Relaxed structures: amorphous SiO2/HfO2 with an oxide layer of 75% Nb and 25% Ce

Each slab has the added oxide between SiO2 below and HfO2 above. Learned potentials melted, quenched and relaxed it. DFT then relaxed only its middle, for up to 12 steps.

A slab (Ce2Hf24Nb6O115Si24), relaxed in r2SCAN:
171
Lattice="10.5 0 0 0 10.5 0 0 0 30" pbc="T T F"
O 1.002 2.716 5.302
O 2.278 7.878 5.324
O 2.104 0.169 5.365
O 9.487 4.816 5.42
O 1.642 5.239 5.431
O 3.65 2.209 5.567
O 10.461 9.365 5.627
Si 0.465 4.179 5.845
Si 2.14 1.703 5.917
Si 1.547 9.244 5.906
O 4.192 6.049 6.01
Si 2.596 6.413 6.029
O 9.032 7.354 6.01
O 7.857 9.764 5.973
O 6.905 5.936 6.068
O 5.622 3.816 6.166
O 6.033 1.217 6.339
Si 8.516 5.862 6.281
Si 9.152 8.893 6.439
Si 4.952 2.414 6.515
Si 5.515 5.344 6.682
Si 6.982 0.121 7.041
O 0.287 3.91 7.435
O 1.738 9.137 7.51
O 2.01 1.713 7.553
O 2.138 6.531 7.584
O 8.753 5.523 7.845
O 6.092 9.52 7.871
O 8.085 0.843 8.025
O 4.447 2.524 8.066
O 9.304 9.105 8.074
O 5.449 5.414 8.318
O 3.814 0.083 8.433
Si 2.284 7.912 8.406
Si 9.769 4.477 8.535
Si 3.244 1.565 8.595
O 3.886 8.082 8.655
Si 4.805 9.402 8.842
Si 8.94 10.365 9.036
O 8.869 3.271 9.197
O 1.34 7.859 9.682
O 10.483 5.149 9.785
O 10.272 0.34 9.879
Si 5.511 5.154 9.932
O 2.82 2.025 10.057
O 7.878 10.117 10.251
O 4.517 3.969 10.4
O 6.986 4.663 10.43
O 5.18 9.557 10.394
Si 8.151 3.551 10.615
O 5.053 6.473 10.759
Si 3.135 3.37 10.91
O 1.974 4.445 10.881
O 7.542 2.164 11.217
Si 1.26 7.75 11.28
Si 0.44 4.901 11.393
Si 0.076 0.093 11.487
Si 7.751 0.577 11.562
O 9.302 4.122 11.69
O 0.4 6.505 11.803
O 2.797 7.67 11.757
O 0.513 9.079 11.819
O 1.275 1.032 12.011
Si 5.125 9.742 11.995
Si 4.232 6.978 12.084
O 9.202 0.456 12.304
O 6.489 0.039 12.42
O 3.82 0.142 12.364
O 3.214 2.771 12.446
O 5.077 8.264 12.677
Si 2.69 1.221 12.765
O 3.947 5.721 13.048
O 0.821 4.42 13.058
Ce 8.969 4.693 14.016
Hf 2.628 4.654 14.089
O 7.192 5.799 14.174
O 2.448 1.27 14.348
O 9.388 6.937 14.416
O 4.4 3.533 15.03
O 2.068 6.215 15.091
Nb 7.648 7.244 15.491
O 4.861 0.617 15.595
O 10.337 4.835 15.6
O 6.631 8.789 15.706
Nb 3.567 1.844 15.81
Hf 0.397 7.059 15.769
O 8.075 3.442 15.866
O 2.109 3.517 15.872
O 1.133 8.743 16.523
O 9.195 0.496 16.679
Ce 5.808 4.22 16.708
O 7.16 6.039 16.73
O 9.087 7.961 16.654
O 6.642 1.615 16.988
Nb 0.895 4.172 17.115
Hf 5.993 10.11 17.088
Nb 8.421 2.096 17.192
O 2.717 0.967 17.335
O 4.311 2.784 17.52
O 10.336 2.809 17.483
O 0.285 6.071 17.55
O 4.552 5.84 17.648
O 4.298 9.3 17.552
Hf 2.352 9.36 17.947
Hf 9.438 9.428 17.981
O 7.596 9.946 18.505
O 0.626 10.267 18.666
Nb 3.961 1.47 18.995
O 1.432 4.428 19.008
O 6.223 4.432 18.992
O 6.767 7.255 19.047
O 8.194 2.54 19.072
O 1.811 7.662 19.095
O 5.582 0.682 19.195
Nb 5.208 6.229 19.332
Hf 0.169 6.305 19.518
O 9.489 7.955 19.599
O 2.819 0.152 19.734
O 4.462 7.917 20.011
O 3.836 2.799 20.247
O 9.002 5.425 20.26
O 9.358 0.323 20.416
Hf 7.418 0.488 20.437
Hf 7.513 3.97 20.457
O 3.722 5.583 20.541
Hf 0.834 0.374 20.595
Hf 7.815 7.415 20.68
Hf 2.366 4.011 20.768
Hf 2.783 7.506 20.838
O 1.221 2.316 21.174
O 6.733 2.258 21.231
O 6.537 5.782 21.175
O 1.279 5.877 21.203
O 6.903 9.182 21.183
O 1.344 9.086 21.303
O 2.567 0.491 22.874
O 7.814 0.487 22.862
O 2.571 3.989 22.881
O 7.817 3.994 22.864
O 2.568 7.484 22.874
O 7.816 7.486 22.869
O 0.043 0.49 23.064
O 5.288 0.48 23.062
O 0.044 3.986 23.068
O 5.293 3.983 23.071
O 0.042 7.488 23.062
O 5.291 7.48 23.068
Hf 6.404 2.232 23.346
Hf 1.161 2.238 23.362
Hf 1.162 5.737 23.359
Hf 6.41 5.733 23.356
Hf 1.159 9.237 23.353
Hf 6.405 9.232 23.351
Hf 9.07 0.486 24.448
Hf 3.823 0.479 24.459
Hf 3.826 3.98 24.464
Hf 9.071 3.986 24.451
Hf 3.823 7.478 24.459
Hf 9.074 7.487 24.451
O 2.531 2.231 24.837
O 7.779 2.239 24.813
O 2.531 5.739 24.836
O 7.781 5.738 24.83
O 2.532 9.236 24.825
O 7.779 9.242 24.82
O 4.975 2.226 24.881
O 10.219 2.235 24.883
O 4.975 5.728 24.886
O 10.221 5.739 24.877
O 4.974 9.229 24.884
O 10.22 9.237 24.876

A slab (Ce2Hf24Nb6O115Si24), relaxed in r2SCAN:
171
Lattice="10.5 0 0 0 10.5 0 0 0 30" pbc="T T F"
O 3.56 4.599 5.337
O 1.228 3.155 5.54
O 6.222 5.467 5.591
O 5.62 2.829 5.663
O 1.014 5.761 5.69
O 0.452 0.403 5.934
O 6.392 0.08 6.048
Si 5.069 4.354 5.983
Si 2.032 4.522 5.989
O 8.871 6.285 6.005
O 6.923 8.059 6.112
O 0.21 8.219 6.195
Si 7.275 6.494 6.346
Si 0.953 1.858 6.501
Si 10.4 6.647 6.491
Si 6.131 1.59 6.615
Si 7.186 9.444 6.927
Si 10.399 9.663 6.867
O 8.786 9.761 7.037
O 2.431 1.623 7.11
O 7.603 1.926 7.174
O 10.278 2.245 7.555
O 4.848 4.446 7.59
O 2.263 4.556 7.601
O 5.017 1.381 7.769
O 8.531 4.134 7.93
O 7.056 6.276 7.938
Si 8.781 2.547 8.062
O 0.083 6.417 8.101
Si 3.51 1.493 8.302
O 0.661 9.747 8.313
O 6.623 9.384 8.462
Si 3.548 4.322 8.559
Si 7.683 5.137 8.868
O 3.064 0.186 9.112
O 3.448 2.837 9.207
O 2.575 8.081 9.213
Si 1.897 9.582 9.412
Si 10.414 5.614 9.491
O 8.431 2.124 9.581
O 0.349 4.037 9.581
O 3.434 5.519 9.673
O 6.543 4.47 9.816
O 8.847 5.712 9.886
Si 7.133 9.396 10.004
Si 2.532 6.796 10.19
O 8.596 10.117 10.217
O 0.177 1.501 10.47
O 0.99 6.337 10.455
O 7.299 7.88 10.535
Si 9.098 1.085 10.641
Si 0.537 3.043 10.841
O 6.028 10.122 10.938
O 1.505 9.699 10.98
O 2.08 2.994 11.319
Si 6.348 4.454 11.433
O 3.044 7.184 11.694
O 4.966 3.702 11.868
O 6.251 5.958 11.982
Si 7.167 7.282 12.042
O 10.182 3.604 12.095
O 7.549 3.72 12.147
O 8.773 1.466 12.176
Nb 3.245 3.553 12.632
O 8.633 6.938 12.644
Si 5.787 9.878 12.551
Si 8.821 2.991 12.778
O 4.205 10.062 12.848
O 6.324 8.349 12.929
O 0.811 7.377 13.018
Si 2.313 6.738 13.086
Ce 2.091 9.837 13.093
O 2.436 5.13 13.207
O 6.82 0.256 13.4
Si 9.779 7.562 13.617
O 9.512 9.133 13.793
O 3.016 2.364 13.904
O 3.039 7.482 14.306
O 8.811 3.174 14.351
O 1.484 0.5 14.548
O 9.756 6.752 15.018
Ce 7.898 10.01 15.128
O 6.08 0.547 15.733
O 1.783 5.524 15.921
Hf 2.164 1.922 15.966
O 4.004 3.049 16.083
O 0.598 3.265 16.071
O 9.091 1.138 16.202
O 4.834 5.955 16.198
Nb 3.099 6.718 16.231
Hf 9.015 3.14 16.328
O 7.399 7.843 16.336
O 3.616 0.622 16.552
O 9.796 8.943 16.628
Nb 5.33 1.889 16.684
O 6.825 3.147 16.68
O 8.217 5.259 16.776
Nb 9.086 7.122 16.782
O 2.364 8.361 16.769
O 1.106 0.533 17.288
Hf 6.262 5.131 17.313
Hf 1.162 4.556 17.698
O 7.705 10.045 17.683
Nb 9.874 0.016 17.824
O 4.92 8.952 17.754
Hf 3.104 9.782 17.887
O 2.296 2.854 18.082
O 2.825 5.992 18.133
O 9.904 3.631 18.249
O 10.396 6.256 18.178
Nb 6.659 8.748 18.449
O 5.305 1.42 18.503
O 6.208 6.697 18.678
O 8.491 7.77 18.66
O 9.104 1.361 18.888
O 5.794 4.261 19.06
O -0.001 9.595 19.42
O 2.654 8.396 19.541
O 2.524 0.429 19.636
O 1.607 4.54 19.906
Hf 2.393 2.56 20.034
Hf 2.493 6.378 20.032
Hf 9.356 6.619 20.017
O 6.289 9.737 20.012
Hf 9.319 2.942 20.09
O 8.443 4.839 20.134
Hf 5.937 1.159 20.307
Hf 6.177 5.656 20.411
Hf 1.513 9.532 20.61
O 0.594 2.087 20.807
O 7.587 2.101 20.838
O 4.291 6.406 20.834
O 0.71 7.253 20.836
O 4.194 2.054 20.882
O 7.578 7.085 20.919
O 2.403 3.423 22.491
O 5.906 3.426 22.488
O 9.397 3.429 22.492
O 2.419 8.672 22.484
O 5.913 8.675 22.484
O 9.405 8.677 22.491
O 2.408 0.897 22.68
O 5.912 0.9 22.679
O 9.41 0.899 22.682
O 2.412 6.145 22.683
O 5.912 6.147 22.686
O 9.411 6.151 22.694
Hf 0.659 2.013 22.973
Hf 4.16 2.014 22.968
Hf 7.66 2.018 22.971
Hf 0.664 7.26 22.974
Hf 4.163 7.263 22.97
Hf 7.66 7.266 22.976
Hf 2.409 4.677 24.076
Hf 5.908 4.677 24.076
Hf 9.407 4.678 24.081
Hf 2.414 9.925 24.069
Hf 5.912 9.928 24.068
Hf 9.411 9.929 24.074
O 0.653 3.381 24.447
O 4.158 3.383 24.443
O 7.652 3.385 24.449
O 0.668 8.631 24.44
O 4.167 8.634 24.442
O 7.657 8.636 24.448
O 0.661 0.572 24.499
O 4.161 0.576 24.494
O 7.663 0.578 24.496
O 0.663 5.823 24.506
O 4.157 5.826 24.502
O 7.658 5.828 24.506

A slab (Ce2Hf24Nb6O115Si24), relaxed in r2SCAN:
171
Lattice="10.5 0 0 0 10.5 0 0 0 30" pbc="T T F"
O 8.038 7.598 5.389
O 9.515 9.741 5.412
O 1.297 8.131 5.474
O 1.598 0.231 5.639
O 1.614 5.299 5.592
O 8.597 4.931 5.774
O 2.584 2.646 5.888
O 6.602 9.758 5.868
Si 8.099 9.102 6.019
Si 0.568 9.525 5.972
O 4.185 0.449 6.349
Si 1.216 6.733 6.315
O 0.085 3.268 6.386
Si 1.607 3.85 6.396
Si 8.619 6.443 6.353
Si 2.69 1.112 6.471
Si 9.147 3.828 6.85
O 10.165 6.702 6.754
O 7.977 2.748 7.016
Si 5.559 10.349 7.008
O 8.351 9.051 7.63
O 0.426 9.484 7.598
O 7.773 6.522 7.726
O 2.138 6.81 7.65
O 6.371 1.012 7.755
O 2.039 4.202 7.915
O 2.243 1.185 8.041
O 9.152 0.88 8.216
Si 7.746 1.691 8.211
O 5.19 9.317 8.239
O 9.245 4.48 8.358
Si 9.56 9.828 8.386
O 4.384 2.962 8.616
Si 2.451 5.575 8.663
Si 8.066 5.465 8.906
O 4.051 5.562 8.908
O 6.657 4.666 8.985
Si 3.313 1.839 9.155
Si 5.073 4.332 9.267
O 4.152 0.614 9.758
O 7.572 2.155 9.76
Si 5.161 9.856 9.77
O 9.78 9.481 9.939
O 1.749 5.793 10.088
O 6.599 10.337 10.309
O 8.293 5.931 10.429
O 2.461 2.333 10.483
O 4.868 4.062 10.834
O 4.656 8.766 10.824
Si 7.257 1.141 11.009
O 2.344 8.018 11.521
Si 9.792 10.029 11.463
Si 2.035 6.423 11.561
O 8.579 0.544 11.729
O 0.582 0.517 11.772
Si 7.621 5.631 11.912
O 6.044 6.073 11.97
Nb 2.153 1.407 12.105
O 6.345 1.865 12.102
Si 3.637 8.823 12.079
Si 4.806 5.006 12.15
O 3.319 5.659 12.239
O 0.625 6.313 12.321
O 3.224 10.434 12.301
O 7.674 4.074 12.394
O 9.89 8.759 12.416
O 8.582 6.487 12.878
Si 10.009 7.268 13.045
Si 6.594 3.086 13.188
O 5.178 3.939 13.318
O 4.143 8.271 13.457
O 2.151 2.515 13.574
O 7.065 2.477 14.581
O 10.261 7.228 14.605
O 5.315 0.051 14.796
O 0.17 3.69 14.821
O 7.063 5.279 14.983
Si 1.651 3.161 15.097
O 6.503 7.985 15.244
Ce 9.362 5.365 15.401
Hf 4.561 8.666 15.38
O 2.606 4.33 15.684
O 2.902 9.754 15.958
Ce 6.519 0.911 16.087
O 1.806 1.898 16.095
O 3.449 6.986 16.15
Nb 6.527 4.582 16.585
O 8.053 9.818 16.668
O 8.218 3.977 16.817
O 0.555 5.766 16.807
O 5.458 2.973 16.911
Nb 7.319 8.142 16.886
Nb 2.018 0.297 17.146
Nb 2.496 5.739 17.066
O 8.697 6.842 17.143
O 5.489 9.467 17.125
O 0.241 10.275 17.14
O 5.965 6.342 17.243
O 3.793 4.961 18.433
O 3.841 0.965 18.539
O 1.88 6.957 18.522
O 1.919 9.535 18.737
O 6.422 1.141 18.764
O 1.244 4.429 18.812
Hf 10.388 6.285 18.806
O 9.248 1.215 18.887
O 1.239 1.428 18.852
O 6.388 4.495 18.905
O 9.255 4.565 18.938
O 6.803 8.184 18.902
Hf 5.156 2.785 18.992
O 4.196 8.102 18.975
O 9.834 8.308 19.044
Nb 10.425 10.101 19.123
Hf 5.24 6.407 19.185
Hf 5.154 9.866 19.167
Hf 10.369 2.935 19.352
Hf 2.546 8.072 20.225
O 3.607 2.922 20.293
Hf 2.564 1.065 20.363
Hf 7.744 1.176 20.388
Hf 2.491 4.716 20.357
Hf 7.811 4.656 20.398
O 8.929 6.408 20.447
Hf 8.035 8.183 20.485
O 3.702 6.326 20.631
O 8.95 9.995 20.591
O 3.699 9.911 20.663
O 6.31 2.805 20.776
O 8.869 2.894 20.757
O 1.083 6.398 20.768
O 6.44 6.381 20.825
O 6.421 9.934 20.808
O 1.007 10.055 20.834
O 1.124 2.931 20.907
O 2.253 1.16 22.483
O 7.504 1.159 22.487
O 2.251 4.66 22.485
O 7.503 4.659 22.489
O 2.254 8.159 22.481
O 7.505 8.158 22.487
O 4.976 1.159 22.679
O 10.225 1.159 22.675
O 4.973 4.657 22.679
O 10.223 4.66 22.679
O 4.978 8.158 22.678
O 10.225 8.16 22.678
Hf 0.839 2.911 22.966
Hf 6.091 2.909 22.971
Hf 0.839 6.411 22.965
Hf 6.09 6.407 22.969
Hf 0.841 9.909 22.964
Hf 6.091 9.909 22.969
Hf 3.503 1.157 24.069
Hf 8.756 1.158 24.07
Hf 3.502 4.657 24.069
Hf 8.754 4.659 24.073
Hf 3.504 8.158 24.066
Hf 8.754 8.159 24.071
O 2.208 2.911 24.441
O 7.46 2.911 24.446
O 2.207 6.414 24.44
O 7.458 6.41 24.445
O 2.209 9.912 24.439
O 7.459 9.912 24.444
O 4.65 2.908 24.496
O 9.902 2.907 24.493
O 4.648 6.407 24.491
O 9.901 6.41 24.494
O 4.65 9.907 24.491
O 9.902 9.909 24.491

A slab (Ce2Hf24Nb6O115Si24), relaxed in r2SCAN:
171
Lattice="10.5 0 0 0 10.5 0 0 0 30" pbc="T T F"
O 3.55 8.438 5.319
O 6.117 7.909 5.381
O 0.806 8.001 5.514
O 8.722 7.001 5.552
O 2.307 5.9 5.761
Si 2.321 7.546 5.941
O 5.354 0.035 5.979
O 6.654 5.325 6.022
Si 4.986 8.916 6.006
Si 7.18 6.887 6.112
O 6.625 2.439 6.383
Si 10.06 7.42 6.418
O 7.717 10.283 6.847
Si 6.469 0.862 6.903
O 0.992 3.598 6.955
Si 6.401 3.985 6.964
Si 1.484 5.181 7.009
O 0.138 6.085 7.179
O 4.889 4.062 7.534
O 9.618 8.591 7.47
O 7.299 7.582 7.597
O 2.421 7.739 7.556
O 4.834 8.659 7.612
Si 8.091 9.01 7.835
O 7.447 4.266 8.164
O 2.571 5.163 8.235
Si 1.266 2.675 8.289
O 0.709 1.144 8.402
Si 3.432 8.661 8.406
O 2.777 10.134 8.399
O 6.251 1.048 8.528
O 2.889 2.609 8.48
Si 3.678 4.028 8.601
Si 1.522 0.062 9.316
O 7.538 9.343 9.3
O 0.592 3.726 9.396
Si 6.795 0.185 9.829
Si 7.547 4.577 9.754
O 3.773 8.07 9.845
O 0.758 9.2 9.752
O 0.581 6.564 10.009
O 4.187 4.116 10.134
O 8.986 5.205 10.066
Si 0.08 5.025 10.245
O 7.443 3.172 10.513
O 6.363 5.447 10.453
O 2.007 0.841 10.63
O 8.06 0.759 10.661
Si 0.717 7.96 10.808
O 5.566 0.013 10.866
Si 5.024 4.943 11.258
Si 8.284 2.153 11.406
Si 3.623 7.691 11.403
O 9.876 2.389 11.487
O 4.122 6.205 11.682
O 2.054 7.869 11.727
O 0.543 4.697 11.771
O 10.091 8.357 11.925
Si 2.123 0.945 12.232
O 4.465 8.674 12.344
Si 4.944 10.216 12.351
Si 0.322 3.261 12.477
O 3.655 0.668 12.628
O 5.3 4.131 12.647
O 1.687 2.432 12.709
O 7.715 2.193 12.9
O 1.086 10.385 12.873
Si 0.006 9.24 13.222
O 5.997 10.403 13.551
O 10.037 3.514 13.859
O 9.237 9.901 14.032
Si 5.125 4.144 14.289
Ce 7.542 0.957 14.535
O 0.524 8.365 14.502
O 5.117 5.769 14.734
O 3.732 3.523 14.826
O 6.42 3.428 15.046
O 8.176 5.769 14.961
Nb 9.078 4.221 15.347
Nb 9.958 9.125 15.94
O 8.674 2.312 16.044
O 3.643 8.448 16.021
O 0.04 4.92 16.151
Nb 4.383 6.737 16.172
O 2.799 5.806 16.332
O 6.296 7.969 16.304
O 0.149 0.305 16.425
O 6.119 1.106 16.412
O 8.198 9.985 16.419
O 2.913 0.851 16.523
O 9.326 7.474 16.72
Ce 2.703 3.217 16.779
Hf 7.582 6.512 16.845
O 7.856 4.485 17.068
O 1.042 8.537 17.11
Nb 6.592 2.953 17.152
O 4.827 3.319 17.236
Hf 6.28 9.787 17.174
Nb 2.757 9.76 17.325
Hf 0.996 6.313 17.395
O 5.437 5.995 17.611
Nb 9.62 1.273 17.824
O 0.444 2.524 17.758
O 1.539 4.692 18.333
O 4.519 9.534 18.254
O 7.839 1.873 18.369
O 2.386 7.262 18.701
O 9.695 10.055 18.84
O 2.858 2.719 18.886
O 7.661 6.617 18.948
O 1.992 10.145 18.948
O 6.871 9.865 19.032
O 6.48 3.677 19.082
O 10.402 6.748 19.058
Hf 0.731 8.612 19.462
Hf 5.857 5.627 19.622
Hf 0.884 3.289 19.773
O 9.771 1.887 19.871
O 9.613 4.439 20.175
O 4.752 7.367 20.178
Hf 5.211 9.473 20.236
Hf 8.065 3.022 20.3
O 4.279 4.702 20.384
O 4.692 0.867 20.504
Hf 2.918 6.412 20.468
Hf 8.963 6.374 20.474
Hf 8.378 10.002 20.503
Hf 3.735 2.57 20.641
O 9.612 8.376 20.775
O 7.381 1.26 21.033
O 1.874 1.868 20.97
O 1.733 4.804 20.993
O 7.256 5.012 21.014
O 1.878 8.121 21.023
O 6.947 8.626 21.048
O 3.159 3.089 22.637
O 8.408 3.086 22.636
O 3.159 6.578 22.636
O 8.408 6.583 22.635
O 3.162 10.079 22.631
O 8.414 10.081 22.635
O 0.629 3.082 22.827
O 5.879 3.083 22.83
O 0.63 6.58 22.827
O 5.88 6.581 22.832
O 0.634 10.082 22.834
O 5.885 10.08 22.824
Hf 1.746 1.333 23.116
Hf 6.997 1.333 23.112
Hf 1.749 4.832 23.118
Hf 6.998 4.832 23.118
Hf 1.749 8.33 23.114
Hf 7 8.331 23.118
Hf 4.411 3.081 24.223
Hf 9.66 3.082 24.221
Hf 4.411 6.58 24.224
Hf 9.662 6.581 24.221
Hf 4.414 10.079 24.216
Hf 9.661 10.08 24.223
O 0.305 1.333 24.645
O 3.114 1.334 24.587
O 5.556 1.329 24.637
O 8.362 1.335 24.589
O 0.309 4.829 24.644
O 3.115 4.839 24.597
O 5.559 4.828 24.648
O 8.366 4.839 24.594
O 0.311 8.329 24.644
O 3.118 8.332 24.586
O 5.561 8.333 24.644
O 8.368 8.333 24.593

A slab (Ce2Hf24Nb6O115Si24), relaxed in r2SCAN:
171
Lattice="10.5 0 0 0 10.5 0 0 0 30" pbc="T T F"
O 10.174 3.996 5.378
O 0.719 6.55 5.445
O 10.313 9.225 5.538
O 7.575 3.194 5.679
O 9.475 1.37 5.769
O 2.319 4.42 5.756
O 6.128 1.006 5.855
O 4.923 3.544 6.03
Si 0.816 5 6.01
Si 9.132 2.937 6.086
Si 0.765 8.012 6.149
O 2.261 8.677 6.209
O 4.152 6.164 6.298
Si 10.264 0.127 6.423
Si 6.217 2.586 6.357
O 5.412 8.695 6.432
Si 3.755 4.588 6.529
O 3.888 0.28 6.609
O 1.303 0.606 6.638
Si 5.433 10.312 6.75
Si 2.505 10.096 7.011
Si 4.936 7.294 7.175
O 0.504 5.069 7.608
O 6.242 6.45 7.622
O 9.269 3.171 7.69
O 0.287 7.834 7.693
O 9.679 10.195 7.885
O 6.409 2.52 7.982
O 8.171 8.088 8.043
O 3.454 4.271 8.092
O 6.099 10.469 8.233
Si 9.619 8.668 8.443
Si 9.75 4.507 8.475
O 4.032 7.667 8.479
O 8.523 5.543 8.601
Si 7.463 6.754 8.615
O 2.544 9.824 8.603
Si 6.594 1.3 9.043
Si 3.413 8.756 9.483
O 8.092 1.202 9.674
Si 3.323 4.649 9.662
O 4.537 5.678 9.895
O 10.18 4.119 9.98
O 1.93 5.383 10.024
O 9.869 8.507 10.036
O 6.883 6.836 10.136
O 5.671 1.775 10.337
O 4.511 9.591 10.318
O 2.659 7.886 10.62
O 3.468 3.45 10.722
Si 5.806 5.841 10.829
Si 0.689 4.932 10.966
O 6.41 4.364 11.064
Si 8.168 1.021 11.296
O 10.427 6.297 11.449
Si 6.084 2.882 11.541
Si 10.136 7.908 11.532
O 7.012 10.344 11.572
O 7.553 2.34 12.024
Ce 4.774 0.08 12.114
O 9.244 0.17 12.097
O 2.737 1.038 12.088
O 1.215 3.891 12.111
O 5.303 6.388 12.244
Si 2.407 7.896 12.208
O 0.941 8.598 12.263
Nb 2.794 2.798 12.526
O 8.825 8.169 12.455
O 4.921 2.581 12.646
Si 7.952 9.52 12.755
O 3.827 8.47 12.92
O 6.371 8.696 13
O 2.258 6.532 13.086
Si 5.269 7.586 13.302
O 7.899 10.246 14.235
O 5.123 0.245 14.329
O 2.521 2.667 14.368
Si 1.722 6.718 14.627
O 5.438 6.95 14.748
O 0.223 6.086 14.769
O 1.613 8.312 14.998
Nb 6.5 0.257 15.461
O 6.999 2.2 15.616
O 2.679 5.935 15.625
O 8.089 6.223 15.911
O 6.753 8.939 16.232
Nb 9.818 5.923 16.412
O 2.75 10.418 16.431
O 0.199 0.387 16.512
Nb 6.397 7.127 16.48
Ce 2.248 2.012 16.612
O 3.923 3.412 16.619
Nb 1.231 9.4 16.567
O 5.856 4.886 16.78
Nb 5.853 3.003 16.872
O 10.207 4.203 16.889
O 5.346 0.883 16.959
O 0.128 7.606 17.06
Hf 3.684 5.416 17.232
O 4.61 7.325 17.173
O 1.964 5.18 18.329
O 6.903 6.819 18.343
O 1.024 2.314 18.537
O 3.455 1.859 18.593
O 6.288 2.55 18.599
O 1.123 9.456 18.578
O 9.453 5.939 18.686
O 9.048 2.407 18.928
O 3.814 9.399 18.915
O 6.288 9.463 18.883
O 9.084 9.489 18.861
Hf 10.378 4.035 19.023
Hf 5.072 0.609 19.063
O 4.279 5.876 19.133
Hf 10.27 7.808 19.117
Hf 10.241 0.698 19.161
Hf 5.107 7.771 19.249
O 1.376 7.489 20.205
Hf 2.486 2.377 20.32
Hf 2.664 5.665 20.313
Hf 7.7 5.979 20.27
Hf 7.569 2.655 20.358
O 6.608 4.387 20.373
Hf 2.461 9.372 20.354
Hf 7.65 9.496 20.372
O 1.25 0.617 20.502
O 6.557 0.837 20.489
O 1.232 4.075 20.495
O 9.094 4.246 20.717
O 6.542 7.65 20.709
O 9.08 0.617 20.816
O 3.818 0.651 20.809
O 3.719 3.982 20.83
O 3.777 7.695 20.845
O 9.081 7.684 20.758
O 2.656 2.409 22.454
O 7.907 2.411 22.459
O 2.648 5.895 22.457
O 7.898 5.895 22.459
O 2.655 9.399 22.456
O 7.907 9.399 22.457
O 10.431 2.401 22.649
O 10.431 9.395 22.645
O 5.181 2.404 22.651
O 5.174 5.903 22.658
O 10.424 5.897 22.653
O 5.177 9.4 22.652
Hf 9.317 0.648 22.939
Hf 4.066 0.653 22.94
Hf 9.307 4.147 22.944
Hf 4.06 4.152 22.944
Hf 9.312 7.646 22.941
Hf 4.061 7.65 22.944
Hf 1.398 2.4 24.036
Hf 6.649 2.403 24.041
Hf 1.393 5.895 24.04
Hf 6.644 5.901 24.044
Hf 1.397 9.396 24.036
Hf 6.647 9.4 24.038
O 2.689 0.652 24.405
O 7.94 0.652 24.405
O 2.684 4.149 24.415
O 7.934 4.151 24.42
O 2.685 7.648 24.411
O 7.937 7.648 24.41
O 0.25 0.646 24.464
O 5.5 0.651 24.466
O 0.243 4.147 24.47
O 5.493 4.151 24.473
O 0.246 7.649 24.469
O 5.496 7.655 24.474
